Relaxed surfaces of Hf2TcIn (Fm-3m)

Miller indices refer to the conventional cell with roughly a = 6.7 Å. A slab's termination, or an adsorbate's site, needn't be the most stable one. Unless it was free, the lattice is the bulk crystal's, which may come from another functional.

A (100) slab (20 Hf, 10 In and 10 Tc atoms), relaxed in r2SCAN+rVV10:
40
Lattice="6.7271 0 0 0 6.7271 0 0 0 31.8178" pbc="T T F"
In 4.248 0.99 8.091
In 5.841 4.353 8.091
Hf 1.279 2.291 8.177
Hf 2.083 5.655 8.177
Tc 0.117 0.106 9.335
Tc 3.244 3.469 9.335
Hf 5.617 2.155 10.487
Hf 4.472 5.518 10.487
Hf 2.161 1.157 10.765
Hf 1.2 4.52 10.765
In 3.495 3.355 12.349
In 6.593 6.718 12.349
Tc 6.678 3.312 12.743
Tc 3.411 6.675 12.743
Hf 1.699 1.645 14.137
Hf 1.662 5.009 14.137
Hf 5.075 1.692 14.234
Hf 5.014 5.055 14.234
In 0.069 3.355 15.898
Tc 3.351 3.355 15.898
Tc 0.011 6.718 15.898
In 3.292 6.718 15.898
Hf 5.014 1.654 17.561
Hf 5.075 5.017 17.561
Hf 1.662 1.701 17.659
Hf 1.699 5.064 17.659
Tc 3.411 0.034 19.053
Tc 6.678 3.398 19.053
In 3.495 3.354 19.446
In 6.593 6.718 19.446
Hf 1.2 2.189 21.03
Hf 2.161 5.553 21.03
Hf 4.472 1.191 21.309
Hf 5.617 4.554 21.309
Tc 3.244 3.24 22.46
Tc 0.117 6.603 22.46
Hf 2.083 1.055 23.618
Hf 1.279 4.418 23.618
In 5.841 2.356 23.704
In 4.248 5.72 23.704

A (221) slab (20 Hf, 10 In and 10 Tc atoms), relaxed in r2SCAN+rVV10:
40
Lattice="4.7568 0 0 0 14.2703 0 0 0 26.2118" pbc="T T F"
In 0 2.697 7.592
In 0 11.771 8.091
Hf 2.378 4.306 8.21
Tc 2.378 10.192 8.369
In 2.378 7.231 8.594
Hf 2.378 1.263 8.681
Hf 0 8.92 9.083
Tc 0 14.267 9.334
Hf 0 5.597 9.805
Hf 2.378 12.523 9.818
Hf 0 2.339 10.75
Tc 2.378 3.858 10.66
Hf 2.378 9.614 10.84
Tc 0 7.868 11.514
In 2.378 0.792 11.582
Hf 0 13.338 11.818
Hf 2.378 6.364 11.929
In 0 4.676 12.551
Tc 2.378 11.946 12.599
Hf 0 10.372 12.826
Hf 2.378 3.105 13.385
Tc 0 1.532 13.613
In 2.378 8.801 13.661
Hf 0 7.113 14.283
Hf 2.378 0.14 14.393
In 0 12.685 14.629
Tc 2.378 5.61 14.698
Hf 0 3.864 15.372
Hf 2.378 11.139 15.462
Tc 0 9.62 15.552
Hf 0 0.955 16.394
Hf 2.378 7.88 16.407
Tc 2.378 13.481 16.878
Hf 2.378 4.558 17.129
Hf 0 12.214 17.531
In 0 6.247 17.618
Tc 0 3.286 17.843
Hf 0 9.171 18.002
In 2.378 1.707 18.121
In 2.378 10.781 18.619

A (110) slab (14 Hf, 7 In and 7 Tc atoms), relaxed in r2SCAN+rVV10:
28
Lattice="4.7568 0 0 0 6.7271 0 0 0 29.2703" pbc="T T F"
In 0 3.364 7.06
Hf 2.378 1.593 7.52
Hf 2.378 5.134 7.52
Tc 0 0 7.753
Hf 0 1.734 9.788
Hf 0 4.993 9.788
Tc 2.378 3.364 9.873
In 2.378 0 9.954
In 0 3.364 12.235
Tc 0 0 12.284
Hf 2.378 1.694 12.274
Hf 2.378 5.033 12.274
In 2.378 0 14.635
Hf 0 1.681 14.635
Tc 2.378 3.364 14.635
Hf 0 5.046 14.635
Tc 0 0 16.986
Hf 2.378 1.694 16.997
In 0 3.364 17.036
Hf 2.378 5.033 16.997
In 2.378 0 19.316
Tc 2.378 3.364 19.398
Hf 0 1.734 19.483
Hf 0 4.993 19.483
Tc 0 0 21.517
Hf 2.378 1.593 21.751
Hf 2.378 5.134 21.751
In 0 3.364 22.211

A (531) slab (36 Hf, 18 In and 18 Tc atoms), relaxed in r2SCAN+rVV10 with the first 26 atoms held:
72
Lattice="8.239 0 0 2.7463 16.2475 0 0 0 25.2338" pbc="T T F"
In 8.239 5.571 10.911
In 9.612 13.694 10.911
Hf 2.746 6.499 11.196
Hf 4.119 14.623 11.196
Tc 5.493 7.427 11.48
Tc 6.866 15.551 11.48
Hf 6.866 0.232 11.764
Hf 8.239 8.356 11.764
In 1.373 1.161 12.048
In 2.746 9.284 12.048
Hf 4.119 2.089 12.333
Hf 5.493 10.213 12.333
Tc 6.866 3.017 12.617
Tc 8.239 11.141 12.617
Hf 1.373 3.946 12.901
Hf 2.746 12.07 12.901
In 4.119 4.874 13.185
In 5.493 12.998 13.185
Hf 6.866 5.803 13.47
Hf 8.239 13.926 13.47
Tc 1.373 6.731 13.754
Tc 2.746 14.855 13.754
Hf 4.119 7.66 14.038
Hf 5.493 15.783 14.038
In 5.493 0.464 14.323
In 6.866 8.588 14.323
In 2.583 10.399 7.572
In 3.702 6.901 7.943
Hf 4.105 3.936 8.187
Hf 5.194 11.774 8.15
In 5.237 14.756 8.235
In 6.061 1.672 8.372
Hf 1.229 5.424 8.407
Hf 2.566 13.451 8.357
Tc 6.865 4.384 8.489
In 7.375 9.764 8.479
Tc 8.27 12.544 8.485
Hf 6.627 6.996 8.989
Hf 8.098 15.196 9.031
Tc 9.538 8.001 9.386
Tc 10.929 16.11 9.445
Hf 3.008 1.073 9.581
Hf 4.423 9.132 9.619
Hf 8.302 2.709 9.973
Hf 9.513 10.879 10.129
Tc 2.717 3.75 10.409
Tc 4.028 11.833 10.477
Hf 6.832 12.623 10.608
Hf 5.525 4.457 10.678
Hf 8.273 1.536 14.626
Hf 9.58 9.701 14.556
Tc 2.838 2.325 14.757
Tc 4.148 10.409 14.825
Hf 5.592 3.28 15.105
Hf 6.803 11.449 15.26
Hf 2.443 5.027 15.614
Hf 3.858 13.086 15.653
Tc 5.567 6.157 15.847
Tc 6.922 14.296 15.788
Hf 8.478 7.162 16.245
Hf 9.753 15.21 16.203
Tc 6.834 1.614 16.748
Tc 8.24 9.774 16.745
In 7.73 4.394 16.755
Hf 5.637 8.734 16.827
Hf 4.3 0.708 16.877
In 9.044 12.487 16.862
Hf 2.761 10.222 17.047
In 4.375 15.65 16.999
Hf 1.672 2.384 17.083
In 3.164 7.258 17.291
In 4.283 3.76 17.662

A (531) slab (18 Hf, 9 In and 9 Tc atoms), relaxed in r2SCAN+rVV10 with the first 14 atoms held:
36
Lattice="8.239 0 0 -1.3732 8.1238 0 0 0 24.9495" pbc="T T F"
In 5.493 5.106 10.627
Hf 4.119 7.66 10.911
Tc 4.119 2.089 11.196
Hf 2.746 4.642 11.48
In 1.373 7.195 11.764
Hf 1.373 1.625 12.048
Tc 0 4.178 12.333
Hf 6.866 6.731 12.617
In 6.866 1.161 12.901
Hf 5.493 3.714 13.185
Tc 4.119 6.267 13.47
Hf 4.119 0.696 13.754
In 2.746 3.25 14.038
Hf 1.373 5.803 14.323
In 4.887 0.378 7.69
Hf 7.764 1.311 7.908
Hf 5.411 6.352 8.131
In 1.513 3.561 8.198
Tc 6.913 3.944 8.208
Hf 4.378 3.248 8.706
Tc 2.953 5.949 9.124
Hf 2.527 0.747 9.328
Hf 0.07 5.661 9.675
Tc 6.826 8.091 10.136
Hf 7.051 2.626 10.401
Tc 1.371 0.315 14.46
Hf -0.042 2.896 14.822
Hf 5.647 7.669 15.371
Tc 5.448 2.334 15.553
Hf 4.084 4.928 15.921
Tc 1.476 4.373 16.453
Hf 2.773 2.019 16.592
In 6.863 4.724 16.684
In 3.051 7.646 16.706
Hf 0.135 7.276 16.775
In -0.201 1.528 17.396

A (310) slab (20 Hf, 10 In and 10 Tc atoms), relaxed in r2SCAN+rVV10:
40
Lattice="6.7271 0 0 0 10.6365 0 0 0 24.5728" pbc="T T F"
In 0 7.636 7.384
Hf 1.723 2.08 7.711
Hf 5.004 2.08 7.711
In 3.364 10.291 7.657
Tc 3.364 7.384 7.908
Hf 1.72 5.423 8.52
Hf 5.007 5.423 8.52
Tc 0 0.259 8.651
Tc 3.364 3.208 9.606
Hf 1.73 8.587 9.597
Hf 4.998 8.587 9.597
In 0 3.288 9.682
Hf 1.743 1.03 10.587
Hf 4.984 1.03 10.587
Tc 0 6.38 10.729
In 3.364 6.416 10.71
Hf 1.713 4.244 11.778
Hf 5.014 4.244 11.778
In 0 9.646 11.761
Tc 3.364 9.551 11.83
Tc 0 2.149 12.743
In 3.364 2.054 12.812
Hf 1.65 7.456 12.794
Hf 5.077 7.456 12.794
Tc 3.364 5.321 13.844
In 0 5.285 13.863
Hf 1.62 0.033 13.986
Hf 5.107 0.033 13.986
In 3.364 8.412 14.891
Hf 1.634 3.113 14.976
Hf 5.093 3.113 14.976
Tc 0 8.492 14.967
Tc 3.364 0.805 15.922
Hf 1.643 6.277 16.053
Hf 5.084 6.277 16.053
Tc 0 4.316 16.664
In 0 1.409 16.915
Hf 1.64 9.621 16.862
Hf 5.087 9.621 16.862
In 3.364 4.064 17.189

A (210) slab (28 Hf, 14 In and 14 Tc atoms), relaxed in r2SCAN+rVV10:
56
Lattice="6.7271 0 0 0 15.0423 0 0 0 25.5296" pbc="T T F"
In 3.364 14.692 7.468
Hf 1.754 2.091 7.732
Hf 4.973 2.091 7.732
In 0 7.689 8.092
Tc 0 0.219 8.477
Tc 3.364 7.393 8.626
Hf 1.739 5.378 9.005
Hf 4.988 5.378 9.005
In 3.364 10.427 9.144
Hf 1.668 12.83 9.077
Hf 5.059 12.83 9.077
Tc 3.364 3.006 9.762
In 0 3.095 9.78
Tc 0 10.68 9.857
Hf 1.728 0.718 10.461
Hf 4.999 0.718 10.461
Hf 1.681 8.304 10.455
Hf 5.046 8.304 10.455
Tc 0 5.976 11.266
In 3.364 6.104 11.348
Tc 3.364 13.507 11.303
In 0 13.533 11.363
Hf 1.724 11.223 11.881
Hf 5.003 11.223 11.881
Hf 1.709 3.777 11.989
Hf 5.018 3.777 11.989
Tc 0 1.504 12.765
In 3.364 1.504 12.765
In 0 9.025 12.765
Tc 3.364 9.025 12.765
Hf 1.709 14.274 13.541
Hf 5.018 14.274 13.541
Hf 1.724 6.828 13.649
Hf 5.003 6.828 13.649
In 0 4.518 14.166
Tc 3.364 4.543 14.226
In 3.364 11.947 14.182
Tc 0 12.075 14.263
Hf 1.728 2.29 15.069
Hf 4.999 2.29 15.069
Hf 1.681 9.747 15.075
Hf 5.046 9.747 15.075
Tc 0 7.371 15.672
In 0 14.956 15.75
Tc 3.364 0.002 15.768
In 3.364 7.624 16.386
Hf 1.668 5.221 16.452
Hf 5.059 5.221 16.452
Hf 1.739 12.673 16.525
Hf 4.988 12.673 16.525
Tc 3.364 10.658 16.904
Tc 0 2.79 17.053
In 0 10.361 17.437
Hf 1.754 0.917 17.798
Hf 4.973 0.917 17.798
In 3.364 3.359 18.061

A (331) slab (28 Hf, 14 In and 14 Tc atoms), relaxed in r2SCAN+rVV10 with the first 22 atoms held:
56
Lattice="4.7568 0 0 0 20.7343 0 0 0 25.8031" pbc="T T F"
Hf 2.378 6.002 10.972
Hf 0 16.369 10.972
In 0 4.365 11.358
In 2.378 14.732 11.358
Hf 2.378 2.728 11.744
Hf 0 13.095 11.744
Tc 0 1.091 12.13
Tc 2.378 11.458 12.13
Hf 0 9.822 12.516
Hf 2.378 20.189 12.516
In 2.378 8.185 12.902
In 0 18.552 12.902
Hf 0 6.548 13.287
Hf 2.378 16.915 13.287
Tc 2.378 4.911 13.673
Tc 0 15.278 13.673
Hf 0 3.274 14.059
Hf 2.378 13.641 14.059
In 2.378 1.637 14.445
In 0 12.004 14.445
Hf 0 0 14.831
Hf 2.378 10.367 14.831
In 2.378 1.435 7.796
In 2.378 6.734 7.838
In 0 17.456 7.947
Tc 0 20.572 7.875
Hf 0 8.31 8.382
Hf 2.378 19.201 8.422
Hf 0 5.173 8.625
Hf 2.378 15.798 8.697
Tc 2.378 3.834 9.3
Tc 0 14.272 9.334
Hf 2.378 12.7 9.352
Hf 0 2.021 9.526
In 0 11.019 9.525
Hf 2.378 9.251 10.211
Hf 0 19.77 10.268
Tc 2.378 17.916 10.732
Tc 0 7.588 10.785
Tc 0 8.782 15.018
Tc 2.378 19.188 15.071
Hf 0 17.334 15.535
Hf 2.378 7.118 15.592
In 0 5.35 16.278
Hf 0 14.349 16.277
Tc 0 2.097 16.469
Hf 2.378 3.669 16.451
Tc 2.378 12.535 16.503
Hf 2.378 0.571 17.106
Hf 0 11.197 17.179
Hf 0 8.059 17.421
Hf 2.378 17.902 17.381
Tc 0 16.531 17.929
In 0 19.648 17.856
In 2.378 9.635 17.965
In 2.378 14.934 18.007

A (311) slab (28 Hf, 14 In and 14 Tc atoms), relaxed in r2SCAN+rVV10:
56
Lattice="8.239 0 0 2.7463 9.1085 0 0 0 29.1981" pbc="T T F"
Tc 8.019 0.054 7.977
Hf 5.566 0.846 8.098
In 3.948 6.404 8.15
Hf 6.631 5.393 8.245
In 2.67 1.567 8.259
Hf 8.17 2.447 9.016
Hf 9.465 7.132 9.021
Tc 6.874 7.834 9.629
Tc 5.586 3.304 9.693
Hf 2.868 4.136 9.871
Hf 4.072 8.699 10.043
In 8.337 4.917 10.535
In 6.843 0.432 10.655
Hf 4.074 1.258 10.968
Hf 5.465 5.805 10.99
Tc 1.373 2.107 11.556
Tc 2.705 6.598 11.557
Hf 6.876 2.927 12.094
Hf 8.217 7.42 12.062
In 4.103 3.722 12.521
In 5.52 8.289 12.574
Hf 1.383 4.555 13.086
Hf 2.773 9.097 13.104
Tc 5.489 0.821 13.588
Tc 6.871 5.379 13.619
Hf 2.762 1.662 14.098
Hf 4.117 6.206 14.066
In 8.239 2.484 14.599
In 9.612 7.038 14.599
Hf 5.477 3.307 15.1
Hf 6.868 7.871 15.132
Tc 2.75 4.147 15.61
Tc 4.114 8.697 15.579
Hf 6.856 0.413 16.112
Hf 8.213 4.98 16.094
In 5.465 5.788 16.624
In 4.136 1.246 16.677
Hf 1.363 2.041 17.104
Hf 2.769 6.657 17.136
Tc 6.866 2.861 17.643
Tc 8.28 7.478 17.641
Hf 4.165 3.71 18.23
Hf 5.52 8.272 18.208
In 1.396 4.536 18.543
In 8.141 0.051 18.663
Hf 6.913 5.378 19.156
Hf 5.371 0.833 19.327
Tc 2.653 1.664 19.505
Tc 4.111 6.242 19.569
Hf 8.308 2.522 20.182
Hf 9.759 6.945 20.177
In 5.569 3.401 20.939
In 7.037 7.673 21.049
Hf 4.355 8.684 20.953
Hf 2.673 4.122 21.1
Tc 8.459 4.914 21.221

A (511) slab (32 Hf, 16 In and 16 Tc atoms), relaxed in r2SCAN+rVV10 with the first 26 atoms held:
64
Lattice="9.5136 0 0 -2.3784 12.3585 0 0 0 25.3571" pbc="T T F"
In 2.378 11.443 10.737
In 7.135 11.443 10.737
Hf 0 6.408 11.06
Hf 4.757 6.408 11.06
Tc 2.378 1.373 11.384
Tc 7.135 1.373 11.384
Hf 2.378 8.697 11.708
Hf 7.135 8.697 11.708
In 0 3.662 12.031
In 4.757 3.662 12.031
Hf 0 10.985 12.355
Hf 4.757 10.985 12.355
Tc 2.378 5.95 12.679
Tc 7.135 5.95 12.679
Hf 0 0.915 13.002
Hf 4.757 0.915 13.002
In 0 8.239 13.326
In 4.757 8.239 13.326
Hf 2.378 3.204 13.65
Hf 7.135 3.204 13.65
Tc 2.378 10.528 13.973
Tc 7.135 10.528 13.973
Hf 0 5.493 14.297
Hf 4.757 5.493 14.297
In 2.378 0.458 14.62
In 7.135 0.458 14.62
In 7.127 5.345 7.502
In 7.14 2.428 8
In 2.346 2.52 7.963
Tc 7.137 12.331 7.966
In 2.38 6.096 8.098
Hf -0.311 7.344 8.31
Hf 5.069 7.352 8.319
Hf 7.137 9.761 8.483
Hf 2.377 9.286 8.751
Tc -0.015 4.683 8.978
Tc 4.762 4.669 9.014
Hf -0.036 11.993 9.065
Hf 4.787 11.995 9.092
Hf 0.007 1.873 9.732
Hf 4.72 1.917 9.674
Tc 0.026 9.223 10.162
Tc 4.733 9.224 10.169
Hf 2.375 4.222 10.414
Hf 7.134 4.372 10.395
Hf 7.139 7.678 14.943
Hf 2.379 7.529 14.962
Tc -0.026 2.677 15.195
Tc 4.78 2.677 15.188
Hf -0.007 10.028 15.625
Hf 4.794 9.983 15.683
Tc 4.752 7.232 16.343
Hf -2.343 12.266 16.292
Hf 2.348 12.264 16.265
Tc 0.015 7.218 16.379
Hf 7.136 2.615 16.606
Hf 2.376 2.14 16.874
Hf 4.445 4.549 17.038
Hf 0.311 4.557 17.047
In 7.134 5.805 17.259
In 7.168 9.381 17.394
In 2.374 9.473 17.357
Tc -0.002 11.928 17.391
In 2.387 6.555 17.855

A (211) slab (16 Hf, 8 In and 8 Tc atoms), relaxed in r2SCAN+rVV10 with the first 16 atoms held:
32
Lattice="4.7568 0 0 0 11.6517 0 0 0 24.6122" pbc="T T F"
In 2.378 1.942 10.246
Hf 2.378 4.855 10.246
Tc 2.378 7.768 10.246
Hf 2.378 10.681 10.246
Hf 0 0.971 11.619
Tc 0 3.884 11.619
Hf 0 6.797 11.619
In 0 9.71 11.619
Tc 2.378 0 12.993
Hf 2.378 2.913 12.993
In 2.378 5.826 12.993
Hf 2.378 8.739 12.993
In 0 1.942 14.366
Hf 0 4.855 14.366
Tc 0 7.768 14.366
Hf 0 10.681 14.366
In 2.378 9.815 7.369
Hf 2.378 1.101 7.511
Hf 2.378 6.959 7.788
Tc 2.378 3.653 7.93
In 0 5.597 8.492
Hf 0 2.716 8.809
Hf 0 8.726 8.87
Tc 0 11.614 8.99
Tc 2.378 3.921 15.622
Hf 2.378 6.81 15.743
Hf 2.378 1.168 15.803
In 2.378 9.939 16.12
Tc 0 0.231 16.682
Hf 0 8.577 16.824
Hf 0 2.782 17.101
In 0 5.72 17.243

A (210) slab (14 Hf, 7 In and 7 Tc atoms), relaxed in r2SCAN+rVV10 with the first 12 atoms held:
28
Lattice="6.7271 0 0 -3.3636 7.5211 0 0 0 24.7775" pbc="T T F"
Hf 1.682 0.752 10.508
Hf 5.045 0.752 10.508
Tc 0 6.017 11.261
In 3.364 6.017 11.261
Hf -1.682 3.761 12.013
Hf 1.682 3.761 12.013
Tc 0 1.504 12.765
In 3.364 1.504 12.765
Hf -1.682 6.769 13.517
Hf 1.682 6.769 13.517
In 0 4.513 14.269
Tc 3.364 4.513 14.269
In 0 7.245 7.388
Hf 1.78 2.16 7.762
Hf 4.947 2.16 7.762
Tc 0 0.24 8.507
Hf -1.734 5.414 8.934
Hf 1.734 5.414 8.934
Tc 3.364 3.112 9.776
In 0 3.161 9.762
Hf 1.695 2.251 15.065
Hf 5.033 2.251 15.065
Tc 0 7.424 15.562
In 0 0.041 16.078
Hf -1.609 5.222 16.514
Hf 1.609 5.222 16.514
Tc 0 3.187 16.891
In 3.364 2.893 17.427
